Relaxed structures from a DFT study of an O vacancy near the interface of amorphous HfO2 on amorphous InGaZnO4

They can include metastable forms and reference structures, such as a clean host or a free molecule. Learned potentials proposed many of the starting structures, and made any amorphous part.

A periodic cell (Ga40Hf80In40O319Zn40, charge +2), relaxed in HSE06:
519
Lattice="11 11 0 -11 11 0 0 0 26.3517" pbc="T T T"
O -4.965 8.418 0.103
O 6.047 8.405 0.086
O -3.156 12.045 0.052
O 7.852 12.04 0.082
In -9.301 9.328 0.244
In 1.72 9.314 0.217
O 4.384 5.709 0.403
O 4.363 16.729 0.439
O -5.846 11.099 0.463
O 5.176 11.071 0.492
O 3.433 8.281 0.643
Ga 0.88 4.327 0.712
O -7.588 8.285 0.664
Ga 0.888 15.337 0.723
In -1.496 13.173 0.829
In -1.514 2.146 0.879
O -0.596 5.606 0.855
O -0.597 16.616 0.918
Zn -5.793 13.021 0.985
Zn 5.244 13.002 1.011
O 0.202 7.97 1.111
O 0.174 18.988 1.123
Zn 6.991 7.492 1.535
O -3.351 9.764 1.513
O 7.635 9.768 1.534
Zn -4.03 7.5 1.575
O -3.802 16.428 1.635
O -3.811 5.419 1.673
In -6.183 9.568 1.793
In -1.294 9.567 1.832
In 4.84 9.554 1.822
O 1.855 5.386 1.947
O -10.282 10.308 1.861
O 0.763 10.275 1.85
In -9.121 12.041 1.915
In 1.899 12.013 1.905
In -1.316 20.531 1.863
O 0.841 2.884 2.041
Zn -3.73 11.598 2.028
O 0.825 13.853 2.009
O 1.845 16.375 1.996
In 3.614 6.628 2.112
Zn 7.248 11.555 2.145
Ga -1.99 5.494 2.169
O 3.667 13.093 2.236
O -7.351 13.167 2.213
Ga -2.008 16.505 2.245
In 3.624 17.614 2.196
O -2.213 7.436 2.277
O -2.235 18.439 2.337
Ga 0.643 6.756 2.444
O -4.411 13.43 2.385
O 6.604 13.4 2.401
Ga 0.632 17.771 2.448
O -1.712 11.827 2.531
O -1.75 3.661 2.596
O -1.777 14.651 2.632
O 5.357 7.721 2.724
O 9.203 11.898 2.705
Zn -4.873 15.244 2.747
O -5.652 7.752 2.763
O -7.816 10.454 2.819
Zn 2.887 3.788 2.875
O 3.213 10.375 2.876
Zn 2.941 14.744 2.869
Zn 6.18 15.213 2.862
O 1.981 7.793 3.123
O 1.956 18.84 3.11
O -5.162 10.849 3.339
O 4.499 4.944 3.423
O 4.494 15.866 3.438
O 5.858 10.799 3.508
O -0.546 5.911 3.606
Ga -9.387 9.628 3.561
Ga 1.606 9.571 3.574
O -0.529 16.933 3.648
Zn -6.761 11.936 3.702
Zn 4.223 11.88 3.741
In 0.091 3.846 3.811
Zn -2.958 13.542 3.848
Zn 8.157 13.473 3.832
In 0.124 14.881 3.76
O -0.696 9.301 3.938
O -0.754 20.287 3.934
O -9.832 11.588 4.116
O 1.251 11.558 4.08
In -1.92 7.577 4.44
In -0.834 11.48 4.44
O -3.352 5.973 4.546
O -3.291 16.927 4.496
In -1.9 18.59 4.529
O 1.989 4.092 4.603
In 5.829 7.111 4.636
In 10.132 11.333 4.614
O 2.014 14.944 4.589
In -5.203 7.189 4.719
Ga -4.169 10.389 4.78
O -3.713 8.662 4.942
O 3.68 17.844 4.891
O 3.737 6.928 5.019
Ga 6.772 10.31 5
O -0.877 2.578 5.131
O 7.23 8.575 5.086
O -2.866 11.729 5.128
O -0.791 13.673 5.139
O 6.795 14.234 5.085
O -4.276 14.278 5.135
In 3.73 4.884 5.438
O -8.982 9.423 5.425
O 8.128 11.558 5.365
O -7.293 12.662 5.39
O 1.862 9.276 5.516
O 3.777 12.56 5.485
In 3.643 15.851 5.486
Ga -3.756 4.802 5.915
Ga -3.714 15.822 5.914
Ga -8.003 8.017 6.077
In -9.007 11.601 6.08
In 1.948 11.645 6.075
Zn 5.45 13.145 6.093
Ga 2.953 7.994 6.244
Zn -5.675 13.208 6.151
O -5.373 5.627 6.282
O 5.702 5.706 6.295
O -5.032 11.096 6.268
O -1.067 7.482 6.385
Zn 0.071 9.029 6.423
O -0.164 10.957 6.358
O -1.113 18.515 6.49
O -0.079 21.734 6.545
O 5.965 10.959 6.575
O -6.254 8.485 6.655
Zn 0.392 19.783 6.752
Ga -0.482 2.925 6.888
Ga -0.358 14.053 6.877
Ga -3.323 11.988 6.985
O 4.554 8.507 7.084
O -0.018 4.673 7.155
Ga 7.709 11.916 7.185
O 1.824 18.398 7.329
O 3.526 4.26 7.4
O -2.666 4.862 7.41
Ga -6.124 10.152 7.413
O 0.106 15.751 7.358
O -2.679 15.94 7.447
Ga -1.235 6.059 7.498
O 3.319 15.46 7.492
O 0.974 1.934 7.588
O 2.083 7.002 7.565
O 0.981 12.935 7.596
Ga -1.182 17.06 7.559
Zn 1.749 4.961 7.675
Zn -5.425 7.005 7.68
Zn 5.538 6.971 7.735
Ga 4.709 10.215 7.682
O 2.903 10.615 7.705
O -7.867 10.702 7.678
O -4.546 13.217 7.731
O -1.838 13.221 7.699
O -1.838 2.087 7.818
O 6.465 13.229 7.752
O -2.596 10.615 7.981
Zn 1.788 16.587 8.024
O 8.411 10.56 8.233
In -0.715 11.471 8.359
O 0.348 9.599 8.523
In 10.4 11.334 8.498
O -3.786 7.3 8.63
O 0.641 20.466 8.841
O 7.02 7.33 8.898
In -3.185 14.418 8.928
In -3.165 3.458 9.031
O -5.252 10.382 8.982
Zn 2.027 13.28 9.124
Ga 4.263 15.559 9.132
Zn 1.997 2.15 9.184
Ga 4.213 4.376 9.209
O -0.67 6.606 9.219
In -3.455 9.212 9.211
Ga -8.581 9.972 9.237
Ga 2.067 9.998 9.232
O 4.512 17.463 9.185
O 4.444 6.367 9.269
Ga 2.673 6.87 9.344
O -0.745 17.613 9.318
In 7.878 9.033 9.41
O 5.058 10.63 9.427
Zn 5.491 12.613 9.441
Zn -5.455 12.32 9.45
O -7.072 13.55 9.512
O 3.884 13.738 9.57
O 2.254 5.088 9.708
Ga -0.158 8.326 9.758
O 6.103 15.496 9.788
O -4.926 15.394 9.885
O -7.325 8.9 10.008
O 2.398 16.408 10.001
O 1.81 8.304 10.135
Ga 0.059 19.197 10.067
O -8.842 11.416 10.282
O 2.176 11.415 10.318
O -3.793 12.931 10.314
O 7.233 12.924 10.333
O -0.889 11.859 10.358
O -1.668 3.887 10.498
In -4.62 6.54 10.473
O -1.694 8.942 10.51
O 10.093 11.824 10.469
Ga 3.228 18.114 10.497
In 6.307 6.357 10.595
Ga -1.213 5.639 10.747
O -2.068 14.965 10.696
O -1.502 19.885 10.716
Ga -1.414 16.686 10.802
O 1.311 13.787 10.884
O 1.407 2.685 10.981
O -4.467 8.75 11.042
Ga -6.056 9.789 11.137
O 6.975 9.793 11.126
O 1.504 18.815 11.11
Ga 5.251 10.454 11.305
O -5.931 11.617 11.301
In 8.304 11.455 11.4
In -2.623 11.651 11.388
Ga 1.743 4.391 11.514
O -2.74 6.325 11.49
Ga 1.652 15.489 11.495
Zn -10.319 11.527 11.586
Zn 0.647 11.597 11.558
In -7.57 12.835 11.55
In 3.249 12.985 11.612
O -2.83 17.523 11.584
O 5.157 12.259 11.737
O 0.285 5.523 11.779
O -6.393 6.685 11.796
Zn -4.138 14.279 11.759
O 3.596 4.083 11.869
O 0.001 16.253 11.889
Zn 6.426 13.804 11.995
O 4.97 6.833 12.056
O 3.328 15.013 12.203
In -1.246 3.036 12.385
In -2.41 8.353 12.451
O 0.321 9.882 12.491
In -1.078 14.254 12.559
O 4.437 9.621 12.669
In -2.197 19.448 12.713
O 0.474 20.93 12.668
O -6.716 9.361 12.817
Ga 4.536 5.268 12.853
O -3.011 13.099 12.934
Ga 4.452 16.229 12.876
O -2.78 10.413 12.985
O 7.955 12.985 12.959
Ga 1.182 19.285 13.005
O 6.116 15.385 13.067
O -0.11 1.567 13.211
O 8.504 10.488 13.25
O -0.235 12.486 13.155
O -4.773 15.464 13.152
Ga 0.988 8.418 13.265
O 2.574 11.978 13.284
O 2.042 6.867 13.434
O -0.622 7.492 13.392
Zn 5.552 8.207 13.397
O -8.196 12.064 13.352
O -0.483 18.465 13.433
O 1.344 3.961 13.48
Zn -3.221 5.631 13.512
Zn -5.438 8.203 13.541
O 2.078 17.641 13.503
O 1.004 14.819 13.597
O -3.763 7.471 13.687
O -1.478 4.553 13.786
Zn -3.266 16.834 13.773
O 7.312 7.696 13.851
Zn -0.816 10.7 13.864
Hf 0.31 5.686 14.027
O -1.636 15.649 14.005
Zn 3.398 10.365 14.132
Zn 10.417 10.737 14.052
Zn -7.662 10.32 14.171
Hf 0.284 16.685 14.178
Hf 1.526 2.181 14.413
Hf 1.414 13.056 14.51
O 4.261 5.505 14.677
Hf -3.562 11.981 14.675
O 4.328 16.526 14.705
O 1.905 8.94 14.822
Hf 7.621 11.874 14.782
O 1.944 19.817 14.788
O -5.3 13.245 15.078
O 5.746 13.25 15.14
O 4.735 8.25 15.215
Hf 3.036 7.152 15.278
Hf 3.048 18.104 15.325
O -6.228 8.185 15.363
O -2.024 10.884 15.4
Hf -5.344 15.222 15.404
Hf 5.716 15.22 15.394
O -3.557 5.073 15.451
O 0.67 11.302 15.529
O 9.126 10.874 15.639
O -10.205 11.326 15.55
O -4.879 10.818 15.734
O 8.631 13.345 15.736
O -3.679 16.21 15.709
O 1.692 5.664 15.77
O -0.738 5.98 15.802
O 6.185 10.816 15.759
O -2.563 13.358 15.754
O 2.883 13.611 15.825
O -8.021 13.656 15.823
O 0.256 2.847 15.885
O 0.074 13.775 15.94
O 1.688 16.612 15.863
O -0.762 16.996 15.933
O 3.447 10.755 16.028
Hf -1.779 4.29 16.137
O -7.577 10.711 16.082
Hf -1.804 15.269 16.215
Hf -6.454 12.268 16.532
Hf 4.582 12.278 16.545
Hf -0.99 12.141 16.595
Hf -0.79 1.214 16.695
Hf 5.849 9.023 16.746
Hf -9.638 9.707 16.726
Hf -5.139 9.052 16.818
Hf 1.301 9.735 16.755
O -3.477 8.03 16.943
O 7.541 8.085 16.931
O 2.415 7.855 17.131
O -0.189 8.238 17.113
O -0.157 19.256 17.137
O 2.432 18.818 17.174
O -5.637 15.239 17.325
O 5.5 15.34 17.344
Hf 1.808 3.354 17.43
Hf 0.6 6.38 17.385
Hf 1.789 14.361 17.477
Hf 0.62 17.4 17.472
O -0.11 4.327 17.631
O -0.102 15.319 17.665
O 5.092 7.383 17.838
O -0.491 10.584 17.829
O -2.668 4.691 17.88
O -5.896 7.412 17.946
O 10.531 10.59 17.913
O -5.147 12.454 18.049
O -2.68 15.605 17.97
Hf -1.944 8.747 18.142
O 5.89 12.473 18.068
Hf -4.228 17.101 18.139
Hf -1.924 19.785 18.132
Hf -4.266 6.132 18.228
O 3.521 13.315 18.24
O -1.662 1.992 18.349
O 2.312 10.277 18.335
O -1.639 12.957 18.324
O -7.534 13.28 18.273
O -8.695 10.226 18.358
O 1.024 1.879 18.455
O 2.102 5.167 18.508
O 5.142 9.896 18.509
O -5.874 9.904 18.566
O -3.028 10.392 18.553
O 7.993 10.409 18.628
O 1.085 12.971 18.643
O 2.122 16.138 18.57
Hf -7.447 8.489 19.042
Hf 3.568 8.498 19.002
O -2.875 7.221 19.237
Hf -5.778 14.202 19.151
Hf 5.247 14.226 19.17
O -2.86 18.178 19.172
Hf -1.185 3.81 19.287
O -0.411 6.144 19.29
Hf -1.154 14.761 19.324
O -0.392 17.105 19.326
O -5.174 5.308 19.745
O 1.683 7.789 19.683
Hf -1.324 11.388 19.665
Hf 9.65 11.437 19.683
Hf -8.454 11.822 19.666
Hf 2.588 11.851 19.678
O -5.148 16.277 19.673
O 1.674 18.756 19.706
Hf -4.691 11.241 19.763
Hf 6.325 11.239 19.759
O -1.001 8.981 19.968
O -1.017 19.875 19.999
O -4.16 13.49 20.171
O 6.854 13.535 20.194
Hf 1.382 5.781 20.332
O -6.452 12.258 20.368
O 4.575 12.276 20.367
Hf 1.389 16.752 20.391
O -2.397 4.8 20.497
O 4.279 7.581 20.633
O -8.018 9.922 20.628
O 3.012 9.921 20.605
O -10.486 11.179 20.609
O 0.545 11.173 20.61
O -2.344 15.769 20.551
O 0.435 4.028 20.662
O -6.74 7.594 20.695
O 0.442 15.008 20.725
O -1.309 2.239 20.787
O -1.282 13.174 20.77
O -6.822 14.823 20.781
O 4.18 14.821 20.802
Hf -1.734 6.685 20.913
O -2.895 11.151 20.924
Hf -1.732 17.706 20.892
Hf 0.817 9.126 21.031
O 8.098 11.196 20.971
Hf 0.798 20.114 21.041
O -8.742 13.008 21.345
O 5.991 9.908 21.437
O 2.297 12.988 21.384
O -5.012 9.913 21.465
Hf 4.67 5.71 21.574
Hf 4.668 16.708 21.622
O 0.169 7.021 21.728
Hf -3.486 14.552 21.728
Hf -3.432 3.558 21.767
O 0.169 18.01 21.756
Hf 0.381 2.254 21.882
O -3.067 7.811 21.887
Hf 0.406 13.211 21.866
O -3.094 18.822 21.853
O 2.544 5.918 21.952
O 2.548 16.916 22.004
Hf 4.189 9.221 22.242
O -4.49 5.2 22.305
Hf -6.821 9.217 22.261
Hf -6.888 13.32 22.305
Hf 4.144 13.326 22.325
O -4.491 16.215 22.268
Hf -3.104 9.767 22.401
Hf 7.899 9.767 22.399
O 2.089 8.672 22.592
O -0.929 9.56 22.568
O 2.071 19.679 22.609
O -0.938 20.557 22.577
O -2.053 5.576 22.842
O -6.983 11.221 22.837
O 4.047 11.218 22.84
O -4.857 13.417 22.872
O 6.18 13.429 22.893
O -2.042 16.648 22.87
O -5.905 7.38 23.111
O 5.082 7.385 23.076
O 4.141 4.277 23.192
O 4.153 15.273 23.223
O -2.279 2.882 23.294
O -2.324 13.91 23.251
Hf 1.543 6.941 23.421
O 0.588 0.823 23.457
O 0.406 3.403 23.53
O 0.624 11.805 23.455
O 0.388 14.372 23.523
Hf -3.742 17.721 23.542
Hf 1.529 17.955 23.453
Hf -3.749 6.708 23.564
O -2.497 11.114 24.012
O 8.496 11.104 24.037
O -3.734 8.747 24.123
O 7.255 8.754 24.113
O -7.753 13.109 24.288
O 3.256 13.099 24.296
Hf -1.304 15.406 24.327
Hf -1.308 4.416 24.366
Hf -0.603 10.42 24.361
Hf 10.386 10.414 24.379
O -7.047 9.262 24.5
O 3.959 9.259 24.491
O 0.099 6.026 24.574
O -4.894 11.29 24.563
O 6.106 11.308 24.59
Hf -3.715 12.979 24.559
Hf 7.311 12.979 24.585
O 0.094 17.013 24.604
O 2.959 6.329 24.68
O 2.953 17.331 24.702
O -5.107 5.842 24.901
O 0.614 8.636 24.879
Hf -6.891 11.233 24.86
Hf 4.115 11.228 24.863
O -5.105 16.837 24.855
O 0.602 19.63 24.898
Hf 1.193 2.053 25.008
Hf 1.202 13.063 25.001
Hf 3.994 4.344 25.153
O -2.486 6.326 25.239
Hf 3.997 15.359 25.185
Hf -6.427 7.42 25.313
Hf 4.587 7.417 25.277
O -2.513 17.326 25.271
O -2.756 3.58 25.638
O -2.735 14.56 25.619
O -5.436 14.068 25.725
Hf -0.834 7.282 25.841
Hf -3.728 10.013 25.777
Hf 7.268 10.021 25.79
O 5.555 14.076 25.762
O -0.227 0.8 25.929
O -1.691 9.25 25.89
O -0.219 11.822 25.906
O -0.243 14.358 25.938
Hf -0.851 18.264 25.86
O -1.711 20.236 25.903
O -0.258 3.317 25.954
O 2.257 3.682 25.997
O 2.269 14.679 26.016
O -8.642 11.382 26.119
O 2.373 11.37 26.123
Zn -4.164 4.793 26.233
Zn -4.106 15.831 26.175
